Relaxed structures from a DFT study of interstitial H in amorphous InGaZnO4 of low density (5.53 g/cm³)

They can include metastable forms and reference structures, such as a clean host or a free molecule. Learned potentials proposed many of the starting structures, and made any amorphous part.

A periodic cell (Ga24HIn24O96Zn24, charge +1), relaxed in r2SCAN:
169
Lattice="13.157 0 0 0 13.157 0 0 0 13.157" pbc="T T T"
O 0.282 9.638 0.033
O 10.466 9.833 0.159
Zn 3.546 12.965 0.27
O 8.824 4.829 0.355
In 4.882 8.446 0.39
Zn 0.38 13.143 0.382
O 6.437 1.655 0.641
Zn 4.988 2.88 0.65
O 2.619 4.765 0.564
O 3.364 1.678 0.668
Ga 9.467 13.102 0.687
In 7.933 3.05 0.835
In 2.24 10.237 0.761
O 10.836 6.898 0.909
In 6.197 11.58 0.858
Zn 9.49 8.347 1.059
Ga 12.028 10.243 1.109
In 7.036 6.288 1.319
O 0.793 6.464 1.539
O 3.209 8.547 1.534
O 4.088 11.549 1.49
O 12.428 11.991 1.527
O 5.999 4.41 1.703
Ga 0.003 2.56 1.777
In 10.332 4.954 1.873
O 11.464 3.062 2.026
O 5.967 7.955 2.231
O 0.899 0.985 2.33
Ga 1.994 5.31 2.268
Zn 12.361 7.206 2.299
O 9.735 0.228 2.419
Zn 2.615 1.983 2.456
O 11.876 9.11 2.599
O 1.457 10.704 2.644
O 1.357 3.578 2.7
O 8.562 6.127 2.699
O 6.817 11.096 2.737
O 8.798 3.362 2.796
O 8.995 8.854 2.939
Zn 10.218 2.015 3.019
O 3.587 5.791 3.124
O 4.279 2.774 3.185
Ga 4.925 4.513 3.22
O 11.628 5.668 3.375
In 4.014 7.967 3.364
Zn 3.636 11.874 3.362
In 0.308 12.364 3.357
In 7.089 9.203 3.661
Ga 10.536 9.331 3.864
O 5.002 0.003 4.081
In 8.08 4.859 4.214
O 2.031 7.961 4.172
Ga 1.831 9.809 4.21
Ga 6.588 12.227 4.157
Zn 9.991 12.683 4.214
O 3.683 10.103 4.279
H 8.771 7.167 4.402
O 2.167 12.635 4.418
Ga 4.664 1.724 4.688
O 5.954 4.991 4.699
O 10.059 10.862 4.744
Ga 12.379 4.815 4.802
O 12.089 12.93 4.845
O 10.241 1.552 4.917
Zn 1.549 3.279 4.854
O 5.574 8.254 4.868
O 7.999 13.069 4.913
O 1.103 5.196 4.965
O 12.776 2.966 5.123
O 8.488 6.802 5.264
O 0.526 10.409 5.3
O 2.925 2.04 5.408
O 11.111 8.412 5.362
O 6.601 10.808 5.391
Ga 1.883 6.777 5.573
In 8.329 1.815 5.697
O 6.079 2.207 5.689
Ga 11.924 1.447 5.835
Zn 5.453 6.601 5.767
Zn 4.905 9.934 5.768
Ga 2.22 0.398 5.968
O 8.326 3.86 5.975
Zn 12.777 8.975 6.197
O 11.59 5.501 6.294
O 3.556 6.501 6.303
Zn 12.909 11.856 6.343
In 10.127 7.001 6.577
Zn 10.141 10.401 6.578
O 0.709 7.537 6.747
O 0.56 0.441 6.798
In 6.405 3.922 6.83
Zn 7.32 12.184 6.771
O 8.262 0.865 7.529
O 11.952 10.554 7.519
O 11.245 1.464 7.605
O 5.971 5.877 7.57
O 4.478 10.286 7.6
O 3.08 13.154 7.57
O 9.653 8.824 7.732
In 13.03 5.899 7.801
O 8.739 11.298 7.754
O 6.923 8.527 8.034
O 6 12.804 8.12
O 8.967 5.982 8.175
In 3.651 6.066 8.327
Ga 4.353 12.026 8.263
Zn 9.691 13.119 8.367
Ga 7.337 6.745 8.521
O 0.716 2.662 8.641
O 6.649 2.972 8.606
O 11.506 7.122 8.58
Ga 8.29 9.743 8.631
O 1.656 5.631 8.673
Ga 12.022 2.668 8.77
Ga 5.28 9.115 8.766
In 1.495 0.773 8.864
Ga 6.949 1.132 8.896
O 11.715 4.483 8.907
Zn 11.19 8.955 8.94
Zn 12.272 11.521 9.234
O 3.919 4.266 9.277
Ga 10.451 5.743 9.274
O 4.045 7.882 9.386
Zn 1.935 3.921 9.533
O 0.71 12.291 9.764
O 10.626 12.362 9.834
O 3.74 11.777 10.018
O 6.16 9.929 10.131
O 8.256 0.689 10.255
In 5.527 3.497 10.331
O 7.131 6.879 10.342
O 5.717 1.375 10.449
O 8.908 9.654 10.404
O 11.581 2.231 10.529
O 1.478 9.327 10.529
O 11.833 9.873 10.5
O 2.59 1.475 10.6
Zn 4.129 0.398 10.773
Zn 1.933 11.301 10.827
Ga 2.943 8.271 10.859
O 10.037 6.02 11.027
In 10.162 0.936 11.127
O 1.139 4.09 11.335
Zn 4.976 10.832 11.356
In 7.362 8.717 11.452
Ga 13.112 8.971 11.504
In 10.207 10.892 11.504
O 7.109 3.806 11.633
In 8.094 5.572 11.684
O 2.747 6.662 11.739
O 12.746 7.186 11.673
Zn 12.505 3.254 11.82
In 7.06 0.745 12.008
O 4.292 3.723 12.097
O 3.651 9.498 12.091
In 2.306 2.679 12.305
O 5.201 12.571 12.312
Ga 11.258 6.306 12.376
Ga 3.943 5.48 12.6
In 0.942 5.811 12.635
O 10.726 12.629 12.55
O 1.9 12.063 12.75
O 9.102 1.596 12.917
O 12.137 4.782 12.912
O 6.276 9.817 12.885
O 5.406 6.511 12.952
O 8.105 7.484 12.993
O 0.334 1.997 13.131
O 7.962 12.252 13.118

A periodic cell (Ga24HIn24O96Zn24, charge +1), relaxed in HSE06:
169
Lattice="13.157 0 0 0 13.157 0 0 0 13.157" pbc="T T T"
O 0.245 9.667 0.045
O 9.154 4.675 0.173
O 10.423 9.831 0.213
Zn 3.561 12.967 0.277
In 4.794 8.498 0.379
Zn 0.388 13.147 0.392
O 3.408 1.695 0.645
O 6.494 1.716 0.587
Zn 5.034 2.918 0.605
O 2.627 4.79 0.566
In 8.008 3.086 0.705
Ga 9.456 13.066 0.674
In 2.178 10.27 0.798
O 10.854 6.889 0.906
In 6.185 11.549 0.855
Zn 9.486 8.295 1.109
Ga 11.995 10.257 1.137
In 6.886 6.368 1.334
O 0.794 6.465 1.545
O 3.159 8.601 1.548
O 4.098 11.562 1.506
O 12.435 11.997 1.547
O 5.949 4.463 1.67
Ga 0.035 2.559 1.772
In 10.365 4.923 1.848
O 11.501 3.044 2.031
O 5.903 8.041 2.226
O 0.943 0.988 2.313
Ga 2.001 5.324 2.268
Zn 12.353 7.202 2.293
O 9.724 0.205 2.399
Zn 2.656 2.015 2.421
O 8.488 6.068 2.558
O 11.836 9.112 2.615
O 8.81 3.377 2.706
O 1.385 3.582 2.682
O 1.434 10.727 2.682
O 6.836 11.127 2.729
Zn 10.193 2.005 2.963
O 8.963 8.804 3.01
O 3.588 5.824 3.122
O 4.283 2.798 3.227
Ga 4.914 4.532 3.211
O 11.599 5.668 3.373
In 3.987 8.004 3.366
Zn 3.642 11.894 3.384
In 0.32 12.411 3.364
In 7.057 9.247 3.664
Ga 10.516 9.337 3.891
O 5.007 0.036 4.08
In 8.081 4.836 4.133
Ga 6.587 12.261 4.14
O 2.04 7.993 4.202
Ga 1.827 9.841 4.244
Zn 9.991 12.692 4.209
O 3.679 10.117 4.287
H 8.806 7.18 4.372
O 2.165 12.634 4.445
Ga 4.664 1.747 4.724
O 5.979 4.998 4.658
Zn 1.56 3.291 4.845
Ga 12.39 4.827 4.785
O 10.058 10.875 4.764
O 12.114 12.969 4.847
O 10.227 1.55 4.866
O 1.114 5.216 4.929
O 5.573 8.253 4.858
O 7.983 13.079 4.937
O 12.787 2.985 5.064
O 8.563 6.721 5.195
O 2.919 2.037 5.426
O 11.09 8.438 5.402
O 0.541 10.406 5.361
O 6.569 10.825 5.356
Ga 1.896 6.778 5.572
O 6.071 2.203 5.742
Zn 5.461 6.582 5.745
Ga 11.901 1.505 5.798
In 8.377 1.794 5.751
Zn 4.897 9.925 5.771
O 8.323 3.837 5.902
Ga 2.217 0.399 5.993
Zn 12.782 8.969 6.216
O 11.622 5.506 6.289
O 3.569 6.496 6.301
Zn 12.893 11.869 6.349
In 10.137 6.975 6.565
Zn 10.113 10.368 6.596
O 0.724 7.53 6.747
O 0.583 0.409 6.846
In 6.453 3.917 6.826
Zn 7.26 12.182 6.757
O 11.271 1.63 7.522
O 6.001 5.849 7.548
O 11.918 10.559 7.545
O 3.09 0 7.588
O 8.239 0.834 7.555
O 4.493 10.28 7.609
In 13.044 5.908 7.801
O 9.629 8.794 7.751
O 8.625 11.215 7.762
O 6.898 8.475 8.053
O 5.977 12.817 8.144
O 8.988 5.971 8.17
In 3.658 6.052 8.311
Ga 4.342 12.015 8.269
Ga 7.346 6.703 8.533
O 11.523 7.136 8.543
O 6.679 3.003 8.63
O 1.678 5.593 8.615
Zn 9.376 12.88 8.584
O 0.74 2.647 8.685
Ga 8.258 9.663 8.666
Ga 12.043 2.704 8.753
Ga 5.261 9.086 8.77
In 1.494 0.759 8.877
Ga 6.919 1.16 8.897
O 11.757 4.52 8.941
Zn 11.208 8.963 8.916
O 3.964 4.293 9.294
Ga 10.479 5.769 9.267
Zn 12.267 11.514 9.259
O 4.011 7.869 9.369
Zn 1.965 3.918 9.531
O 0.694 12.301 9.797
O 10.604 12.302 9.881
O 3.743 11.781 10.023
O 6.137 9.875 10.144
O 8.265 0.628 10.236
In 5.566 3.535 10.355
O 7.164 6.848 10.353
O 8.859 9.643 10.443
O 5.755 1.412 10.476
O 11.573 2.231 10.511
O 1.453 9.331 10.534
O 11.812 9.845 10.521
O 2.61 1.45 10.609
Zn 4.168 0.406 10.754
Ga 2.916 8.273 10.843
Zn 1.932 11.303 10.838
O 10.07 6.109 11.003
In 10.202 0.904 11.124
O 1.184 4.084 11.339
Zn 4.968 10.826 11.346
In 7.328 8.676 11.471
Ga 13.102 8.965 11.524
In 10.202 10.835 11.537
O 7.098 3.9 11.701
In 8.179 5.602 11.727
O 2.725 6.674 11.729
O 12.763 7.186 11.704
Zn 12.54 3.241 11.795
In 7.077 0.7 12.01
O 4.292 3.756 12.079
O 3.62 9.51 12.063
In 2.33 2.666 12.289
O 5.213 12.564 12.309
Ga 11.276 6.278 12.381
Ga 3.922 5.5 12.584
In 0.95 5.802 12.641
O 10.714 12.584 12.552
O 1.909 12.062 12.774
O 9.105 1.535 12.861
O 12.195 4.778 12.886
O 6.253 9.793 12.888
O 5.338 6.582 12.958
O 8.072 7.436 13.019
O 0.364 1.995 13.127
O 7.94 12.229 13.129

A periodic cell (Ga24HIn24O96Zn24, charge +1), relaxed in r2SCAN:
169
Lattice="13.157 0 0 0 13.157 0 0 0 13.157" pbc="T T T"
O 0.308 2.006 0.022
O 0.33 9.607 0.016
O 7.939 12.162 0.028
O 10.534 9.827 0.074
O 8.855 4.812 0.327
Zn 3.594 12.951 0.337
Zn 0.437 13.146 0.421
O 6.366 1.606 0.474
In 7.869 3 0.465
In 4.983 8.328 0.502
O 2.619 4.719 0.565
Ga 9.481 13.028 0.633
O 3.298 1.645 0.744
Zn 4.942 2.812 0.797
O 10.873 6.942 0.815
In 2.305 10.193 0.762
Zn 9.513 8.387 0.935
In 6.226 11.451 0.991
Ga 12.071 10.25 1.061
In 7.151 6.138 1.353
O 0.832 6.48 1.479
O 4.122 11.517 1.537
O 12.454 11.987 1.51
O 3.296 8.522 1.607
O 5.918 4.408 1.699
In 10.547 4.974 1.684
Ga 13.115 2.553 1.829
O 11.391 3.041 2.02
Ga 1.996 5.299 2.24
O 9.853 0.111 2.346
Zn 12.429 7.275 2.251
O 6.069 7.699 2.347
O 0.835 0.995 2.401
Zn 2.552 1.986 2.54
O 8.372 2.821 2.576
O 11.918 9.137 2.561
O 1.486 10.71 2.612
O 1.294 3.612 2.75
H 8.389 3.786 2.753
O 8.64 5.51 2.76
O 9.05 8.732 2.8
Zn 10.098 1.941 2.893
O 6.759 10.822 2.883
O 4.277 2.775 3.167
O 3.529 5.762 3.188
Ga 4.931 4.532 3.258
O 11.759 5.678 3.258
In 4 7.934 3.444
Zn 3.602 11.839 3.395
In 0.259 12.326 3.388
In 7.255 8.871 3.846
Ga 10.518 9.283 3.782
O 5.003 13.113 4.069
O 1.959 7.937 4.166
Ga 1.776 9.791 4.181
Ga 6.564 12.09 4.196
Zn 9.897 12.645 4.174
O 3.606 10.092 4.348
O 2.133 12.644 4.42
Ga 4.638 1.681 4.647
In 8.014 5.44 4.659
O 9.968 10.803 4.665
O 10.121 1.643 4.827
Ga 12.3 4.851 4.786
O 5.872 5.074 4.779
O 7.97 13.076 4.798
Zn 1.473 3.295 4.936
O 5.486 8.28 4.927
O 11.993 12.968 4.86
O 12.682 2.994 5.106
O 0.996 5.186 5.22
O 0.412 10.481 5.163
O 11.134 8.418 5.284
O 2.883 2.03 5.36
O 8.198 7.351 5.356
In 8.186 1.857 5.558
Ga 1.827 6.812 5.617
O 6.542 10.868 5.589
O 6 2.214 5.7
Ga 11.757 1.505 5.755
Zn 4.857 9.974 5.808
Zn 5.345 6.665 5.885
Ga 2.209 0.39 5.982
O 8.224 3.915 5.982
Zn 12.748 9.033 6.145
O 11.414 5.58 6.202
Zn 12.877 11.906 6.333
O 3.473 6.543 6.384
In 10.007 7.155 6.495
Zn 10.114 10.465 6.518
O 0.576 0.408 6.842
O 0.659 7.617 6.766
Zn 7.275 12.233 6.814
In 6.306 3.916 6.867
O 8.185 0.912 7.445
O 11.945 10.57 7.474
O 3.102 0.029 7.584
O 11.19 1.466 7.561
O 5.914 5.887 7.622
In 12.967 5.896 7.679
O 9.678 8.904 7.712
O 4.402 10.278 7.655
O 8.755 11.354 7.73
O 8.925 6.043 8.096
O 6.908 8.591 8.07
O 5.974 12.788 8.193
Zn 9.67 0.028 8.273
Ga 4.325 12.02 8.306
In 3.566 6.072 8.403
Ga 7.303 6.793 8.497
O 11.49 7.13 8.532
O 6.586 2.974 8.639
Ga 8.307 9.791 8.604
O 0.681 2.64 8.652
Ga 11.991 2.662 8.739
O 1.56 5.616 8.655
O 11.661 4.474 8.775
Ga 5.251 9.136 8.807
In 1.498 0.765 8.878
Ga 6.914 1.133 8.888
Zn 11.271 8.969 8.852
Ga 10.419 5.754 9.165
Zn 12.28 11.55 9.18
O 3.861 4.267 9.338
O 4.048 7.869 9.435
Zn 1.862 3.925 9.542
O 10.62 12.373 9.741
O 0.684 12.309 9.807
O 3.702 11.767 10.059
O 8.222 0.626 10.208
O 6.085 9.921 10.213
O 7.139 6.908 10.322
In 5.48 3.45 10.379
O 8.865 9.682 10.39
O 11.879 9.863 10.443
O 5.688 1.337 10.462
O 11.523 2.27 10.505
O 2.565 1.467 10.64
O 1.536 9.329 10.556
Zn 4.096 0.374 10.819
O 10.047 6.007 10.945
Ga 2.977 8.25 10.927
Zn 1.906 11.315 10.864
In 10.149 0.896 11.053
O 1.092 4.064 11.364
Zn 4.9 10.785 11.433
In 10.246 10.867 11.417
In 7.341 8.723 11.454
Ga 13.143 8.967 11.477
O 7.138 3.837 11.613
O 12.788 7.169 11.611
In 8.108 5.622 11.65
O 2.774 6.608 11.746
Zn 12.475 3.217 11.846
In 7.008 0.532 11.96
O 4.298 3.665 12.145
O 3.678 9.418 12.209
In 2.301 2.671 12.345
Ga 11.274 6.334 12.273
O 5.192 12.481 12.356
O 10.724 12.584 12.476
Ga 3.98 5.431 12.626
In 0.955 5.797 12.61
O 9.104 1.495 12.827
O 1.94 12.055 12.785
O 12.058 4.78 12.923
O 5.462 6.442 12.933
O 8.111 7.439 12.985
O 6.316 9.728 12.98

A periodic cell (Ga24HIn24O96Zn24, charge +1), relaxed in HSE06:
169
Lattice="13.157 0 0 0 13.157 0 0 0 13.157" pbc="T T T"
O 0.328 2.01 0.017
O 0.342 9.619 0.015
O 10.554 9.817 0.064
O 7.9 12.191 0.107
O 8.867 4.82 0.307
O 6.389 1.656 0.433
In 7.913 3.001 0.39
Zn 3.621 12.958 0.356
Zn 0.465 13.15 0.432
In 4.967 8.323 0.504
O 2.623 4.728 0.566
Ga 9.476 13.029 0.629
O 3.321 1.667 0.726
Zn 4.963 2.848 0.757
O 10.871 6.913 0.8
In 2.304 10.205 0.781
Zn 9.532 8.374 0.922
In 6.224 11.413 1.042
Ga 12.081 10.252 1.06
In 7.129 6.115 1.321
O 0.83 6.472 1.471
O 12.479 11.982 1.51
O 3.314 8.561 1.631
O 4.142 11.531 1.562
O 5.877 4.431 1.696
In 10.532 4.972 1.688
Ga 13.12 2.563 1.814
O 11.404 3.061 2.02
Ga 1.996 5.304 2.236
Zn 12.42 7.261 2.236
O 9.937 0.126 2.312
O 6.063 7.667 2.328
O 0.848 1.008 2.386
Zn 2.564 2.026 2.505
O 8.394 2.849 2.49
O 11.909 9.13 2.548
O 1.495 10.729 2.623
O 1.29 3.62 2.74
H 8.386 3.806 2.68
O 8.612 5.511 2.737
O 9.059 8.75 2.785
Zn 10.09 1.957 2.88
O 6.727 10.791 2.951
O 4.251 2.806 3.213
O 3.517 5.787 3.189
Ga 4.91 4.552 3.258
O 11.732 5.68 3.26
Zn 3.604 11.848 3.424
In 0.268 12.357 3.382
In 3.986 7.955 3.46
In 7.248 8.797 3.765
Ga 10.521 9.301 3.774
Zn 9.869 12.647 4.127
O 4.99 13.149 4.061
O 1.966 7.955 4.187
Ga 1.776 9.81 4.188
Ga 6.546 12.117 4.225
O 3.599 10.095 4.369
O 2.116 12.637 4.447
In 7.995 5.401 4.629
Ga 4.617 1.7 4.672
O 10.003 10.824 4.659
O 7.973 13.134 4.665
O 10.096 1.673 4.817
Ga 12.3 4.866 4.783
O 5.869 5.083 4.765
O 5.504 8.294 4.908
O 12.018 13.005 4.854
Zn 1.463 3.295 4.952
O 12.668 3.016 5.125
O 0.997 5.197 5.198
O 0.401 10.468 5.16
O 8.202 7.309 5.31
O 11.104 8.443 5.293
O 2.864 2.022 5.393
In 8.163 1.829 5.565
Ga 1.833 6.811 5.62
Ga 11.717 1.528 5.732
O 5.982 2.225 5.724
O 6.449 11.014 5.679
Zn 4.856 9.978 5.821
Zn 5.355 6.666 5.874
Ga 2.206 0.378 6.009
O 8.209 3.89 5.954
Zn 12.749 9.018 6.129
O 11.42 5.616 6.192
Zn 12.876 11.902 6.312
O 3.483 6.562 6.389
In 9.985 7.149 6.465
Zn 10.121 10.439 6.509
O 0.657 7.607 6.764
O 0.598 0.357 6.896
In 6.326 3.91 6.884
Zn 7.225 12.223 6.938
O 8.147 0.869 7.443
O 11.178 1.462 7.543
O 11.95 10.562 7.482
O 3.116 0.018 7.602
O 5.947 5.88 7.605
In 12.959 5.898 7.676
O 9.692 8.874 7.715
O 4.4 10.257 7.686
O 8.765 11.323 7.729
O 8.94 6.052 8.086
O 6.916 8.592 8.094
Zn 9.677 0.013 8.25
Ga 4.309 11.994 8.332
O 5.952 12.779 8.319
In 3.551 6.068 8.394
Ga 7.316 6.79 8.496
O 1.563 5.566 8.59
O 11.527 7.114 8.576
Ga 8.338 9.765 8.611
O 0.671 2.6 8.68
Ga 11.985 2.645 8.732
O 6.599 2.971 8.65
O 11.65 4.453 8.732
Zn 11.324 8.962 8.815
Ga 5.249 9.114 8.828
In 1.504 0.74 8.894
Ga 6.91 1.138 8.931
Ga 10.432 5.744 9.15
Zn 12.287 11.548 9.188
O 3.884 4.281 9.323
O 4.033 7.848 9.435
Zn 1.869 3.904 9.523
O 10.617 12.369 9.733
O 0.672 12.317 9.847
O 3.689 11.763 10.082
O 8.213 0.618 10.235
O 7.169 6.916 10.318
O 6.043 9.873 10.259
In 5.49 3.469 10.378
O 8.835 9.699 10.409
O 11.884 9.846 10.442
O 5.698 1.372 10.501
O 11.496 2.266 10.497
O 2.578 1.46 10.637
O 1.536 9.323 10.566
Zn 4.119 0.376 10.803
O 10.069 5.978 10.933
Ga 2.974 8.247 10.932
Zn 1.9 11.314 10.884
In 10.149 0.872 11.043
O 1.117 4.057 11.357
In 10.263 10.837 11.403
In 7.327 8.72 11.469
Ga 13.147 8.96 11.486
Zn 4.881 10.785 11.459
O 7.142 3.886 11.595
In 8.138 5.641 11.636
O 12.799 7.168 11.636
O 2.757 6.609 11.747
Zn 12.495 3.198 11.826
In 6.996 0.506 11.979
O 4.291 3.69 12.122
O 3.667 9.404 12.226
In 2.317 2.665 12.327
Ga 11.29 6.309 12.263
O 5.198 12.477 12.365
O 10.678 12.55 12.455
Ga 3.966 5.442 12.616
In 0.956 5.78 12.61
O 9.128 1.484 12.809
O 1.965 12.053 12.81
O 12.084 4.767 12.901
O 5.44 6.458 12.926
O 8.104 7.432 12.979
O 6.318 9.713 13.018

A periodic cell (Ga24HIn24O96Zn24, charge +1), relaxed in r2SCAN:
169
Lattice="13.157 0 0 0 13.157 0 0 0 13.157" pbc="T T T"
O 0.336 1.915 0.001
O 10.527 9.712 0.089
O 7.976 12.3 0.081
Zn 3.579 12.929 0.297
Zn 0.348 13.035 0.315
O 8.504 4.89 0.384
In 4.777 8.481 0.354
O 2.549 4.864 0.501
O 3.382 1.668 0.645
Zn 4.992 2.917 0.558
Ga 9.515 0.005 0.711
O 6.455 1.724 0.665
In 2.216 10.235 0.749
H 9.212 5.46 0.777
O 10.537 6.58 0.765
Zn 9.474 8.251 0.972
In 6.247 11.484 0.976
In 8.015 2.976 1.064
In 6.756 6.216 1.12
Ga 12.054 10.16 1.083
O 3.056 8.438 1.482
O 4.021 11.445 1.484
O 12.413 11.932 1.488
O 5.767 4.418 1.648
O 0.545 6.237 1.629
Ga 0.124 2.386 1.836
In 11.747 5.182 1.777
O 11.671 3.13 2.15
O 5.766 7.855 2.132
Ga 2.004 5.243 2.228
O 9.996 0.42 2.368
O 1.024 0.874 2.381
Zn 2.715 1.916 2.482
O 11.969 9.091 2.618
O 1.371 10.613 2.622
O 1.409 3.526 2.73
O 8.01 6.359 2.708
O 9.09 8.935 2.755
O 6.664 10.882 2.849
O 8.642 3.322 2.998
Zn 10.255 2.217 3.118
Zn 13.053 7.528 3.076
O 4.274 2.763 3.248
O 3.483 5.797 3.187
Ga 4.859 4.51 3.26
In 3.95 7.983 3.326
In 0.268 12.285 3.349
Zn 3.682 11.767 3.385
In 7.383 8.198 3.646
O 11.9 5.915 3.673
Ga 10.541 9.351 3.798
O 4.987 13.123 3.982
O 1.647 7.912 4.082
Zn 9.966 12.732 4.122
In 8.064 5.002 4.223
Ga 1.737 9.838 4.247
Ga 6.609 12.131 4.155
O 3.581 9.921 4.311
O 2.146 12.383 4.48
O 8.037 0.006 4.598
Ga 4.655 1.635 4.687
O 5.867 4.963 4.738
O 10.137 10.905 4.684
O 5.578 8.227 4.792
O 12.081 12.977 4.806
Zn 1.543 3.245 4.928
O 10.24 1.627 4.964
Ga 12.398 4.841 5.081
O 12.757 2.991 5.227
O 2.863 1.903 5.337
O 1.118 5.143 5.264
O 8.143 6.907 5.317
O 11.063 8.39 5.289
O 0.363 10.394 5.26
In 8.244 1.81 5.582
Ga 1.818 6.823 5.629
O 6.018 2.134 5.743
Zn 4.98 9.901 5.713
O 6.39 11.146 5.682
Zn 5.458 6.62 5.774
Ga 2.183 0.278 5.948
Ga 11.894 1.442 5.859
O 8.272 3.863 5.932
O 3.519 6.705 6.294
Zn 12.639 9.004 6.256
Zn 12.809 11.863 6.318
O 11.472 5.612 6.44
In 9.895 7.04 6.39
Zn 10.046 10.454 6.515
O 0.526 0.408 6.793
In 6.367 3.91 6.788
O 0.643 7.614 6.787
Zn 7.192 12.271 6.957
O 8.165 0.847 7.477
O 11.865 10.572 7.506
O 11.219 1.424 7.641
O 5.887 5.865 7.57
O 4.397 10.259 7.573
O 3.044 13.105 7.562
O 9.613 8.825 7.657
O 8.721 11.322 7.748
In 12.978 6.035 7.921
O 6.878 8.568 7.96
O 8.924 6.006 8.098
Zn 9.677 0.009 8.306
In 3.622 6.1 8.292
Ga 4.305 11.977 8.271
Ga 7.29 6.779 8.409
O 5.919 12.825 8.354
O 0.696 2.636 8.635
O 6.604 2.985 8.59
Ga 8.255 9.755 8.589
O 1.629 5.697 8.719
Ga 5.245 9.134 8.735
In 1.475 0.741 8.841
Ga 12.006 2.662 8.772
Ga 6.913 1.174 8.949
O 11.704 4.471 8.901
O 11.519 7.149 8.881
Zn 11.088 8.976 8.919
O 3.847 4.261 9.191
Ga 10.389 5.713 9.174
Zn 12.216 11.541 9.219
O 4.036 7.887 9.377
Zn 1.889 3.932 9.474
O 0.65 12.298 9.781
O 10.562 12.378 9.813
O 3.702 11.742 10.043
O 6.138 9.961 10.089
O 7.093 6.951 10.225
O 8.214 0.735 10.291
In 5.441 3.516 10.271
O 8.897 9.648 10.362
O 5.693 1.43 10.535
O 11.565 2.21 10.531
O 1.417 9.32 10.461
O 11.797 9.898 10.471
O 2.594 1.408 10.563
Zn 4.165 0.353 10.749
Ga 2.898 8.301 10.796
Zn 1.898 11.295 10.812
O 9.953 5.794 10.962
In 10.125 0.928 11.112
O 1.124 4.026 11.316
In 7.313 8.742 11.399
Zn 4.982 10.844 11.375
Ga 13.061 8.971 11.451
In 10.188 10.881 11.497
O 6.97 3.889 11.58
In 7.964 5.61 11.553
O 2.662 6.668 11.632
O 12.677 7.184 11.709
Zn 12.546 3.146 11.819
O 4.188 3.727 12.037
In 7.037 0.752 12.073
O 3.586 9.511 12.053
In 2.303 2.585 12.248
Ga 11.168 6.254 12.226
O 5.239 12.552 12.377
Ga 3.867 5.491 12.479
In 0.93 5.812 12.519
O 10.706 12.623 12.533
O 5.294 6.574 12.74
O 1.904 12.061 12.729
O 12.16 4.76 12.841
O 6.221 9.818 12.85
O 9.131 1.66 12.945
O 8.029 7.457 12.891
O 0.297 9.61 13.134
